Relaxed structures: Fd-3m MgAl2O4(110) on Fd-3m ZnCr2O4(110)

1 cell of MgAl2O4(110) on 1 of ZnCr2O4(110), with [1-10] along [1-10]; the film is strained by +3.5% and +2.2% in the plane and −1.2% along its normal. The learned potential PET-MAD placed the film on the substrate, for up to three pairs of terminations. DFT then relaxed up to 6 Å on each side of the interface, with the rest of the substrate held and the rest of the film rigid, and the same atoms of each slab alone.

The interface (28 Al, 28 Cr, 14 Mg, 112 O and 14 Zn atoms), relaxed in r2SCAN+rVV10:
196
Lattice="5.899 0 0 0 8.2434 0 0 0 53.76" pbc="T T F"
O 0.013 5.864 6.535
O 0.001 2.295 6.936
Cr 0.004 4.18 6.969
Zn 0.002 7.149 7.953
O 1.529 0.111 8.268
O 4.374 0.111 8.266
Cr 1.342 1.935 8.343
Cr 4.558 1.937 8.34
O 1.392 3.936 8.308
O 4.508 3.94 8.303
Zn 2.95 4.939 8.559
O 2.952 1.991 9.449
Cr 2.953 8.187 9.533
O 5.898 2.176 9.71
Cr 0 4.127 9.798
O 0 6.064 9.835
O 2.95 6.27 9.853
Zn 0 0.934 11.243
Zn 2.949 3.043 11.167
O 1.359 4.211 11.207
O 4.539 4.211 11.207
Cr 1.462 6.216 11.19
Cr 4.438 6.215 11.191
O 1.643 8.156 11.174
O 4.256 8.156 11.174
O 0 6.109 12.518
O 2.95 6.256 12.518
Cr 2.95 0 12.658
Cr 0 4.122 12.658
O 2.95 1.987 12.799
O 0 2.135 12.799
O 1.615 0.074 14.133
O 4.284 0.074 14.133
Cr 1.475 2.061 14.133
Cr 4.424 2.061 14.133
O 1.334 4.048 14.133
O 4.565 4.048 14.133
Zn 2.95 5.152 14.133
Zn 0 7.213 14.133
O 2.95 1.987 15.467
O 0 2.135 15.467
Cr 2.95 0 15.608
Cr 0 4.122 15.608
O 0 6.109 15.748
O 2.95 6.256 15.748
Zn 0 1.03 17.082
Zn 2.95 3.091 17.082
O 1.334 4.196 17.082
O 4.565 4.196 17.082
Cr 1.475 6.183 17.082
Cr 4.424 6.183 17.082
O 1.615 8.17 17.082
O 4.284 8.17 17.082
O 0 6.109 18.417
O 2.95 6.256 18.417
Cr 2.95 0 18.557
Cr 0 4.122 18.557
O 2.95 1.987 18.698
O 0 2.135 18.698
O 1.615 0.074 20.032
O 4.284 0.074 20.032
Cr 1.475 2.061 20.032
Cr 4.424 2.061 20.032
O 1.334 4.048 20.032
O 4.565 4.048 20.032
Zn 2.95 5.152 20.032
Zn 0 7.213 20.032
O 2.95 1.987 21.366
O 0 2.135 21.366
Cr 2.95 0 21.507
Cr 0 4.122 21.507
O 0 6.109 21.647
O 2.95 6.256 21.647
Zn 0 1.022 22.972
Zn 2.949 3.096 22.976
O 1.332 4.199 22.975
O 4.566 4.199 22.974
Cr 1.475 6.184 22.976
Cr 4.424 6.184 22.976
O 1.62 8.168 22.983
O 4.279 8.168 22.984
O 0 6.11 24.305
O 2.949 6.262 24.3
Cr 5.898 4.121 24.444
Cr 2.949 0 24.463
O 2.948 1.981 24.581
O 5.898 2.133 24.58
Cr 1.475 2.058 25.908
Cr 4.421 2.058 25.908
O 1.343 4.049 25.907
O 4.554 4.049 25.907
Zn 2.948 5.186 25.924
Zn 5.898 7.225 25.914
O 1.644 0.064 25.969
O 4.253 0.064 25.969
O 2.948 1.905 27.243
O 5.898 2.161 27.23
Cr 5.897 4.152 27.365
Al 2.948 8.225 27.372
O 5.897 6.146 27.547
O 2.948 6.301 27.528
Mg 5.897 0.982 28.786
Mg 2.948 3.147 28.767
O 1.334 4.297 28.837
O 4.562 4.297 28.837
Al 1.476 6.213 28.808
Al 4.419 6.213 28.808
O 1.649 8.13 28.789
O 4.246 8.13 28.789
O 5.897 6.099 30.063
O 2.948 6.334 30.063
Al 2.947 0.031 30.197
Al 5.897 4.148 30.209
O 2.947 1.974 30.336
O 5.897 2.199 30.331
O 1.641 0.157 31.604
O 4.254 0.158 31.604
Al 1.473 2.086 31.604
Al 4.422 2.086 31.604
O 1.303 4.016 31.612
O 4.592 4.015 31.612
Mg 2.947 5.134 31.604
Mg 5.897 7.282 31.614
O 2.947 1.966 32.871
O 5.897 2.202 32.87
Al 2.947 0.024 33.013
Al 5.897 4.146 33.013
O 5.896 6.089 33.156
O 2.948 6.324 33.156
Mg 5.895 1.016 34.42
Mg 2.948 3.154 34.421
O 1.308 4.277 34.42
O 4.589 4.275 34.42
Al 1.472 6.207 34.421
Al 4.422 6.206 34.42
O 1.638 8.137 34.421
O 4.256 8.137 34.421
O 5.896 6.088 35.686
O 2.948 6.324 35.684
Al 2.947 0.024 35.828
Al 5.897 4.146 35.828
O 2.947 1.967 35.97
O 5.897 2.203 35.971
O 1.639 0.153 37.234
O 4.257 0.155 37.235
Al 1.472 2.084 37.235
Al 4.422 2.085 37.235
O 1.306 4.015 37.235
O 4.587 4.015 37.236
Mg 2.946 5.138 37.235
Mg 5.898 7.275 37.235
O 2.947 1.966 38.5
O 5.897 2.202 38.499
Al 2.947 0.024 38.642
Al 5.897 4.146 38.642
O 5.896 6.089 38.785
O 2.948 6.324 38.786
Mg 5.895 1.016 40.049
Mg 2.948 3.154 40.05
O 1.308 4.277 40.049
O 4.589 4.275 40.049
Al 1.472 6.207 40.05
Al 4.422 6.206 40.05
O 4.256 8.137 40.05
O 1.638 8.137 40.05
O 5.896 6.088 41.315
O 2.948 6.324 41.314
Al 2.947 0.024 41.457
Al 5.897 4.146 41.457
O 2.947 1.967 41.599
O 5.897 2.203 41.6
O 1.622 0.166 42.833
O 4.272 0.165 42.833
Mg 2.947 5.05 42.813
Al 1.474 2.12 42.864
Al 4.421 2.121 42.864
O 1.286 4.011 42.853
O 4.607 4.011 42.851
Mg 5.898 7.249 42.881
Al 2.946 0.059 44.147
O 2.947 1.953 44.148
O 5.897 2.202 44.166
O 2.945 6.376 44.241
Al 5.897 4.1 44.427
O 5.898 6.138 44.565
Al 1.625 6.1 45.508
Al 4.271 6.101 45.502
Mg 5.893 0.937 45.59
O 1.426 4.327 45.584
O 4.469 4.328 45.581
O 1.573 8.064 45.593
O 4.324 8.058 45.583
Mg 2.951 3.091 45.926
O 2.949 6.417 46.84
Al 2.953 8.241 46.777
O 2.967 1.62 47.233

The strained slab of Fd-3m MgAl2O4(110) alone (28 Al, 14 Mg and 56 O atoms), relaxed in r2SCAN+rVV10:
98
Lattice="5.899 0 0 0 8.2434 0 0 0 33.6" pbc="T T F"
O 2.958 1.613 6.802
O 2.949 6.412 7.19
Al 2.95 8.233 7.253
Mg 2.949 3.091 8.094
Mg 5.895 0.929 8.444
O 1.423 4.322 8.453
O 4.473 4.323 8.454
Al 1.628 6.092 8.524
Al 4.268 6.092 8.526
O 1.58 8.062 8.452
O 4.316 8.06 8.456
O 5.898 6.14 9.468
Al 5.898 4.098 9.608
O 2.947 6.371 9.791
Al 2.947 0.058 9.879
O 2.947 1.955 9.887
O 5.896 2.195 9.867
O 1.623 0.165 11.2
O 4.27 0.165 11.2
Al 1.475 2.119 11.171
Al 4.418 2.119 11.171
O 1.284 4.011 11.181
O 4.61 4.011 11.182
Mg 2.947 5.049 11.223
Mg 5.896 7.25 11.153
O 2.946 1.967 12.438
O 5.897 2.203 12.436
Al 2.947 0.024 12.58
Al 5.896 4.146 12.58
O 5.896 6.09 12.722
O 2.947 6.325 12.723
Mg 5.895 1.017 13.987
Mg 2.948 3.154 13.987
O 1.307 4.278 13.987
O 4.588 4.276 13.986
Al 1.472 6.207 13.987
Al 4.421 6.207 13.987
O 1.637 8.138 13.988
O 4.255 8.137 13.987
O 5.895 6.089 15.252
O 2.947 6.325 15.251
Al 2.947 0.025 15.395
Al 5.896 4.146 15.394
O 2.946 1.968 15.537
O 5.897 2.203 15.538
O 1.639 0.154 16.801
O 4.257 0.156 16.802
Al 1.472 2.085 16.802
Al 4.421 2.086 16.802
O 1.306 4.016 16.802
O 4.586 4.016 16.802
Mg 2.945 5.139 16.802
Mg 5.897 7.276 16.802
O 2.946 1.967 18.067
O 5.897 2.203 18.066
Al 2.947 0.024 18.209
Al 5.896 4.146 18.209
O 5.896 6.09 18.352
O 2.947 6.325 18.352
Mg 5.895 1.017 19.616
Mg 2.948 3.154 19.617
O 1.307 4.278 19.616
O 4.588 4.276 19.616
Al 1.472 6.207 19.616
Al 4.421 6.207 19.616
O 1.637 8.138 19.617
O 4.255 8.137 19.617
O 5.895 6.089 20.882
O 2.947 6.325 20.88
Al 2.947 0.025 21.024
Al 5.896 4.146 21.024
O 2.946 1.968 21.166
O 5.897 2.203 21.167
O 1.621 0.167 22.4
O 4.271 0.166 22.399
Al 1.473 2.121 22.43
Al 4.42 2.121 22.43
O 1.286 4.011 22.419
O 4.606 4.012 22.418
Mg 2.946 5.051 22.38
Mg 5.897 7.249 22.447
Al 2.946 0.06 23.714
O 2.947 1.954 23.715
O 5.896 2.203 23.733
O 2.945 6.377 23.808
Al 5.897 4.1 23.994
O 5.898 6.139 24.132
O 4.469 4.329 25.147
Al 1.625 6.101 25.074
Al 4.27 6.102 25.069
O 4.323 8.059 25.15
Mg 5.893 0.938 25.156
O 1.425 4.328 25.151
O 1.572 8.065 25.159
Mg 2.95 3.091 25.492
Al 2.952 8.241 26.343
O 2.949 6.418 26.407
O 2.966 1.62 26.8
